Relaxed structures: amorphous C65B24N11 at 2.388 g/cm³

A learned potential made each cell by melting and quenching, and DFT then relaxed it at 0 K.

A cell of the glass, at a fixed density (B23C63N11), relaxed in r2SCAN+rVV10:
97
Lattice="9.3071 0 0 0 9.3071 0 0 0 9.3071" pbc="T T T"
C 2.54 0.06 0.038
C 2.049 5.339 0.004
C 2.688 4.008 0.062
C 6.803 6.806 0.12
C 8.563 2.164 0.231
C 4.085 3.72 0.239
C 6.039 2.393 0.265
N 9.14 9.102 0.322
B 0.42 7.779 0.418
C 4.442 7.793 0.398
C 1.823 3.021 0.467
B 8.705 0.873 1.155
C 2.197 6.047 1.178
C 2.869 0.794 1.265
B 4.421 0.627 1.471
C 5.762 1.431 1.511
C 2.34 2.147 1.544
C 7.007 6.38 1.545
B 4.721 3.908 1.611
C 1.289 7.177 1.593
C 5.937 2.911 1.723
B 7.634 4.962 1.689
C 4.684 8.402 1.739
N 9.036 5.001 2.01
B 6.765 0.37 2.146
C 7.057 3.637 2.254
B 2.895 5.188 2.294
B 0.194 6.344 2.395
N 8.153 0.593 2.485
N 4.278 4.828 2.541
B 3.137 8.98 2.607
C 6.674 6.989 2.729
C 1.934 7.952 2.747
C 5.972 8.319 2.656
C 2.494 2.701 2.794
C 9.076 4.194 3.141
C 2.229 4.17 3.288
C 7.826 3.545 3.424
C 0.094 6.903 3.819
B 8.457 0.542 3.903
C 3.526 0.465 4.011
C 2.886 1.966 4.022
C 0.901 4.182 3.971
B 3.969 4.453 3.998
C 1.331 7.635 3.988
B 6.107 9.149 4.075
C 6.944 6.482 4.22
C 4.985 0.818 4.319
N 0.276 1.115 4.591
C 5.184 2.126 4.687
C 3.949 2.898 4.735
C 8.321 6.715 4.746
N 7.397 0.047 4.803
B 1.594 1.684 4.802
C 7.533 3.238 4.8
C 4.608 5.429 5.078
C 5.877 6.123 5.178
C 1.993 8.027 5.241
C 3.033 8.927 5.212
C 6.357 2.737 5.347
C 0.559 4.037 5.32
C 8.543 3.731 5.69
B 0.303 1.085 6.041
C 8.574 6.771 6.167
B 7.474 0.152 6.313
N 1.614 1.713 6.266
B 3.797 3.312 6.284
B 3.639 5.451 6.278
B 1.408 4.055 6.627
N 2.807 4.311 6.649
C 6.191 6.393 6.599
C 1.681 7.547 6.618
C 3.515 9.169 6.627
B 5.018 0.051 6.792
C 6.17 2.84 6.773
N 6.272 0.031 7.034
N 8.784 0.475 6.997
C 7.478 6.612 7.04
C 0.45 7.048 7.008
B 2.375 0.889 7.133
C 8.415 3.678 7.095
C 3.854 6.68 7.141
C 4.883 2.849 7.326
C 2.991 7.803 7.478
C 7.305 3.086 7.64
C 5.192 6.704 7.57
C 0.32 4.007 7.85
B 0.184 0.428 8.317
N 1.682 0.603 8.349
C 7.81 6.713 8.425
B 0.731 5.376 8.526
C 0.003 6.788 8.506
C 4.887 2.94 8.762
C 5.473 7.075 8.934
C 3.259 8.243 8.937
C 7.344 2.517 8.959
B 0.458 3.023 9.093

A cell of the glass, at a fixed density (B25C67N11), relaxed in r2SCAN+rVV10:
103
Lattice="9.4899 0 0 0 9.4899 0 0 0 9.4899" pbc="T T T"
B 1.168 0.598 0.021
B 4.107 0.855 0.123
C 3.635 2.33 0.063
C 5.998 5.038 0.252
C 6.59 2.757 0.352
C 2.64 6.565 0.443
C 5.98 8.449 0.417
B 8.377 9.05 0.427
C 7.294 5.72 0.507
B 2.136 1.908 0.599
C 5.536 3.699 0.635
C 4.838 7.645 0.791
N 0.243 9.279 0.936
C 4.25 3.341 1.015
B 8.711 2.356 1.119
C 0.066 5.542 1.245
C 7.126 8.553 1.215
N 3.943 0.373 1.508
C 7.187 2.227 1.477
C 8.257 5.75 1.613
B 2.55 0.536 1.715
C 2.437 6.428 1.839
C 1.604 2.615 1.877
C 4.795 7.087 2.044
C 0.268 2.382 2.193
B 0.723 8.77 2.233
C 1.012 6.169 2.301
B 3.771 3.704 2.408
C 3.546 6.713 2.634
B 4.629 0.587 2.726
N 0.241 7.433 2.668
C 7.079 8.047 2.652
C 2.364 3.309 2.849
B 8.274 6.941 2.789
C 6.782 2.146 2.926
N 1.828 9.474 2.853
C 5.763 7.409 3.011
C 6.068 0.78 3.382
C 9.355 2.372 3.54
C 4.682 3.881 3.639
C 7.03 9.157 3.719
C 8.021 2.163 3.81
C 5.888 3.187 3.752
B 0.971 5.557 3.804
N 3.824 0.809 3.922
C 3.738 7.042 4.028
B 2.511 0.27 4.129
C 1.889 3.495 4.17
C 5.116 7.339 4.261
C 8.619 6.823 4.429
B 5.064 0.927 4.623
C 0.713 2.841 4.621
C 9.311 5.66 4.821
C 2.116 5.806 4.77
C 4.155 4.339 4.903
C 6.405 3.081 5.04
C 2.722 7.064 4.985
C 7.487 9.001 5.023
C 7.623 2.401 5.095
C 2.667 4.429 5.107
C 8.448 7.93 5.328
B 5.703 7.228 5.618
C 2.21 9.4 5.664
N 5.326 0.713 6.008
C 0.197 2.99 5.966
C 2.496 8.113 5.982
C 4.916 4.501 6.069
C 8.351 2.728 6.215
C 6.101 3.779 6.188
B 6.65 0.131 6.289
B 9.25 5.225 6.359
C 9.243 7.924 6.489
B 2.241 4.196 6.634
N 6.214 7.002 6.744
C 2.063 0.752 6.932
C 0.775 3.953 6.937
B 4.311 0.79 7.001
N 3.069 1.692 7.055
C 0.344 6.717 7.072
B 7.392 3.609 7.217
N 7.983 5.074 7.198
C 2.623 7.672 7.366
B 4.461 4.705 7.52
B 9.405 9.091 7.517
N 3.166 4.118 7.728
B 6.745 6.068 7.7
C 1.625 6.774 7.769
C 6.932 9.434 7.828
C 1.172 0.345 7.948
B 3.22 2.739 8.159
B 8.859 5.863 8.251
C 3.601 8.106 8.272
C 4.425 9.38 8.272
C 5.583 5.237 8.449
C 8.185 9.278 8.401
B 0.361 3.872 8.49
C 7.543 3.016 8.703
C 5.839 9.135 8.661
N 7.644 6.44 8.929
C 1.657 6.151 9.018
C 8.841 2.921 9.171
C 0.523 5.263 9.329
C 3.711 7.397 9.468

A cell of the glass, at a fixed density (B23C63N11), relaxed in r2SCAN+rVV10:
97
Lattice="9.3071 0 0 0 9.3071 0 0 0 9.3071" pbc="T T T"
C 0.333 5.532 0.033
C 0.814 3.541 0.07
B 4.949 6.472 0.162
C 6.2 8.19 0.182
C 8.849 4.337 0.297
C 6.151 5.475 0.307
B 7.062 2.828 0.398
B 0.076 9.082 0.369
C 2.176 6.816 0.603
B 6.241 0.408 0.731
B 5.363 4.118 0.684
C 7.452 7.427 0.752
C 3.792 8.691 0.86
C 1.169 5.96 1.115
C 4.963 7.701 1.097
C 8.613 8.048 1.097
C 2.773 2.459 1.194
C 1.551 3.176 1.215
C 7.128 5.976 1.39
C 2.739 7.76 1.351
C 8.121 4.577 1.632
C 7.211 3.376 1.801
C 4.026 0.432 2.047
N 5.48 0.781 1.969
C 3.019 1.556 2.242
B 4.781 4.068 2.212
C 0.822 3.296 2.394
C 0.915 5.582 2.472
B 9.249 7.571 2.489
C 9.226 4.494 2.658
B 4.986 7.804 2.685
C 2.584 7.85 2.816
B 6.927 6.572 2.861
C 7.103 2.626 2.958
B 6.098 1.458 3.141
N 1.159 8.206 3.081
C 3.788 8.744 3.179
C 2.122 1.541 3.346
C 1.023 2.415 3.419
N 4.471 4.461 3.398
N 8.072 7.251 3.406
B 4.264 5.813 3.487
N 5.598 6.786 3.598
C 1.645 5.816 3.676
C 2.914 6.56 3.697
C 8.678 4.317 4.023
C 7.805 3.147 4.156
B 0.973 8.957 4.234
C 3.563 0.046 4.485
C 2.192 0.609 4.58
C 5.64 1.27 4.604
B 9.294 2.506 4.554
B 7.989 7.995 4.644
C 1.012 5.785 4.936
N 9.036 8.952 4.936
C 9.036 5.132 5.088
B 5.659 7.234 5.063
C 4.538 0.626 5.228
C 6.88 3.298 5.272
B 3.169 6.734 5.319
C 5.934 2.334 5.516
N 6.85 7.836 5.539
C 1.929 1.429 5.79
C 0.545 1.941 5.933
N 4.481 7.008 5.878
B 8.846 0.612 5.966
C 1.817 6.327 5.997
C 6.946 4.38 6.11
C 8.12 5.211 6.187
C 4.27 1.109 6.658
C 5.149 2.355 6.681
C 2.856 1.636 6.756
B 6.856 8.561 6.833
C 7.816 0.383 7.02
C 0.272 2.749 7.101
C 6.158 4.435 7.268
B 4.719 7.16 7.308
C 1.485 6.379 7.368
C 8.231 5.742 7.468
C 5.253 3.414 7.588
B 8.216 2.785 7.7
C 4.566 0.066 7.843
C 5.7 8.307 7.889
C 7.592 1.382 7.967
C 2.492 2.3 8.02
C 0.23 6.038 8.009
C 1.197 2.988 8.101
C 6.989 5.095 8.309
N 4.024 6.427 8.316
B 2.602 6.573 8.447
B 2.279 0.82 8.705
C 7.772 3.841 8.723
C 3.627 0.052 8.842
N 4.736 3.344 8.906
N 1.054 0.37 9.127
B 3.498 2.674 9.13
C 6.957 1.427 9.221
